Relaxed point defects in LaOSe (Cmce)

Each is one defect in a periodic cell, named by the atoms that it adds and removes. Nearby atoms may have rearranged, and its site needn't be the most stable one. Unless it was free, the lattice is the bulk crystal's, which may come from another functional.

Se in place of one La atom (La15O16Se17, charge -5), loosely relaxed in r2SCAN:
48
Lattice="6.8103 3.0436 -6.0805 6.8103 -3.0436 6.0805 0 -12.1743 0" pbc="T T T"
Se 6.956 -7.135 -5.649
Se 6.71 -0.831 -5.094
Se 6.53 -9.988 -3.853
Se 6.704 -4.355 -3.936
La 9.09 -6.038 -3.068
La 4.468 -6.093 -3.035
La 4.432 -0.014 -2.998
La 9.001 0.019 -3.005
Se 6.744 -8.253 -2.25
Se 6.849 -1.797 -2.139
O 3.568 -1.808 -1.885
O 3.607 -10.416 -1.727
O 10.2 -4.47 -1.561
O 10.204 -1.449 -1.568
O 10.182 -10.545 -1.479
O 3.32 -7.536 -1.497
O 3.302 -4.607 -1.529
O 10.181 -7.513 -1.419
Se 6.747 -5.245 -1.072
Se 6.858 -11.146 -0.595
La 4.572 -3.06 -0.193
La 8.992 -3 -0.077
La 4.5 -9.131 0.009
La 9.067 -9.084 -0.011
La 2.174 -6.067 0.037
La 11.34 -0.005 -0.038
La 11.323 -6.044 0.057
Se 6.755 -6.961 0.735
Se 2.683 -1.055 1.044
Se 6.821 -0.771 0.976
O 10.071 -4.605 1.387
O 10.123 -1.569 1.413
O 10.242 -10.685 1.511
O 10.151 -7.621 1.535
O 3.356 -7.534 1.502
O 3.336 -4.622 1.487
O 3.725 -10.329 1.806
O 4.132 -1.934 1.905
Se 6.771 -3.881 2.002
Se 6.908 -9.814 2.15
La 9.092 -12.185 3.04
La 8.952 -6.081 3.002
La 4.534 -6.019 2.986
La 4.603 -12.053 3.076
Se 6.738 -8.233 4.007
Se 6.908 -2.343 4.021
Se 6.8 -11.284 5.109
Se 6.687 -5.239 5.267

Se in place of one O atom (La16O15Se17, charge -2), loosely relaxed in r2SCAN:
48
Lattice="6.8103 3.0436 -6.0805 6.8103 -3.0436 6.0805 0 -12.1743 0" pbc="T T T"
Se 6.781 -0.864 -5.309
Se 6.738 -6.823 -5.059
Se 6.818 -10.081 -4.031
Se 6.749 -3.743 -3.802
La 4.586 -0.012 -3.063
La 4.505 -6.074 -3.035
La 9.044 -0.02 -3.034
La 8.943 -5.915 -2.874
Se 6.852 -8.42 -2.248
Se 6.779 -2.118 -2.011
O 3.431 -10.642 -1.672
O 3.396 -1.544 -1.567
O 10.222 -10.672 -1.451
O 3.37 -7.556 -1.547
O 3.364 -4.54 -1.473
O 10.171 -1.503 -1.486
O 10.191 -7.559 -1.383
O 10.14 -4.498 -1.447
Se 6.716 -5.283 -0.909
Se 6.806 -11.317 -0.72
La 2.052 -0.168 -0.345
La 4.595 -9.006 -0.175
La 9.077 -9.168 0.024
La 2.219 -6.059 0.027
La 11.325 -6.067 0.043
La 11.366 -0.046 -0.002
La 4.541 -3.076 0.103
La 9.016 -3.03 0.083
Se 6.828 -7.115 0.622
Se 6.789 -0.851 1.028
Se 3.307 -10.8 1.51
O 10.223 -10.718 1.52
O 3.36 -7.586 1.525
O 10.196 -4.597 1.549
O 10.232 -1.578 1.491
O 10.194 -7.665 1.564
O 3.342 -4.644 1.556
O 3.423 -1.766 1.586
Se 6.819 -9.91 2.141
Se 6.768 -4.317 2.186
La 9.048 -12.197 3.014
La 4.508 -6.099 3.028
La 9.037 -6.136 3.027
La 4.715 -12.312 3.34
Se 6.776 -8.338 3.919
Se 6.887 -14.051 4.007
Se 6.746 -5.285 5.001
Se 6.774 -11.142 5.496

Se in place of one O atom (La16O15Se17, charge -4), relaxed in r2SCAN:
48
Lattice="6.8103 3.0436 -6.0805 6.8103 -3.0436 6.0805 0 -12.1743 0" pbc="T T T"
Se 6.763 -6.729 -5.06
Se 6.812 -1.242 -5.013
Se 6.811 -10.135 -4.069
Se 6.747 -4.064 -3.518
La 4.643 0.016 -3.114
La 8.991 -0.013 -3.118
La 4.446 -6.066 -3.045
La 9.065 -5.905 -2.853
Se 6.824 -7.878 -2.215
Se 6.798 -2.301 -1.882
O 3.468 -10.593 -1.711
O 3.35 -7.552 -1.554
O 3.39 -1.504 -1.604
O 10.208 -1.444 -1.551
O 10.234 -10.632 -1.469
O 3.333 -4.519 -1.516
O 10.267 -4.465 -1.474
O 10.254 -7.576 -1.404
Se 6.821 -11.18 -1.009
Se 6.759 -5.493 -0.728
La 1.996 -0.232 -0.311
La 4.668 -8.901 -0.217
La 9.068 -9.126 -0.006
La 4.485 -3.039 0.011
La 9.119 -2.997 0.004
La 11.43 -0.033 -0.037
La 11.418 -6.067 0.086
La 2.192 -6.044 0.061
Se 6.821 -0.684 0.774
Se 6.835 -7.152 1.062
Se 3.394 -10.753 1.433
O 10.259 -1.555 1.449
O 10.217 -10.69 1.482
O 10.179 -7.633 1.524
O 3.433 -7.549 1.498
O 3.386 -4.61 1.52
O 10.217 -4.587 1.526
O 3.389 -1.712 1.527
Se 6.799 -3.928 1.65
Se 6.855 -10.101 2.263
La 9.072 -12.218 3.005
La 8.998 -6.059 3.005
La 4.609 -6.008 2.998
La 4.728 -12.326 3.285
Se 6.807 -8.299 3.927
Se 6.878 -1.995 3.911
Se 6.772 -5.204 4.816
Se 6.811 -11.151 5.382

Se in place of one O atom (La16O15Se17, charge -5, atomic moments summing to 0.7 μB), relaxed in r2SCAN:
48
Lattice="6.8103 3.0436 -6.0805 6.8103 -3.0436 6.0805 0 -12.1743 0" pbc="T T T"
Se 6.721 -6.525 -4.955
Se 6.835 -1.229 -4.954
Se 6.832 -10.013 -4.176
Se 6.707 -3.982 -3.428
La 4.372 -6.069 -3.057
La 4.683 -0.005 -3.085
La 9.01 -0.005 -3.093
La 9.077 -5.87 -2.872
Se 6.783 -8.087 -2.538
Se 6.818 -2.169 -1.803
O 3.479 -10.643 -1.71
O 3.452 -1.556 -1.651
O 3.337 -7.586 -1.552
O 10.214 -1.438 -1.552
O 10.244 -10.623 -1.513
O 3.318 -4.535 -1.494
O 10.252 -4.449 -1.451
O 10.234 -7.545 -1.405
Se 6.84 -11.035 -1.031
Se 6.687 -5.604 -1.033
La 2.1 -0.292 -0.335
La 4.679 -8.97 -0.247
La 11.409 -0.024 -0.06
La 9.049 -9.148 -0.037
La 4.575 -3.091 0.04
La 2.216 -6.033 0.061
La 11.395 -6.038 0.07
La 9.07 -2.998 0.065
Se 6.832 -7.223 0.848
Se 6.808 -0.835 1.036
Se 3.381 -10.767 1.452
O 10.182 -10.712 1.46
O 10.153 -7.618 1.519
O 3.419 -7.541 1.524
O 3.412 -4.621 1.535
O 10.23 -4.579 1.526
O 3.351 -1.755 1.454
O 10.278 -1.571 1.472
Se 6.835 -4.057 1.744
Se 6.859 -10.071 2.266
La 9.039 -12.264 3.01
La 8.964 -6.053 2.968
La 4.644 -6.001 2.995
La 4.805 -12.294 3.31
Se 6.805 -8.226 3.875
Se 6.853 -14.115 4.233
Se 6.78 -5.222 4.908
Se 6.801 -11.01 5.386
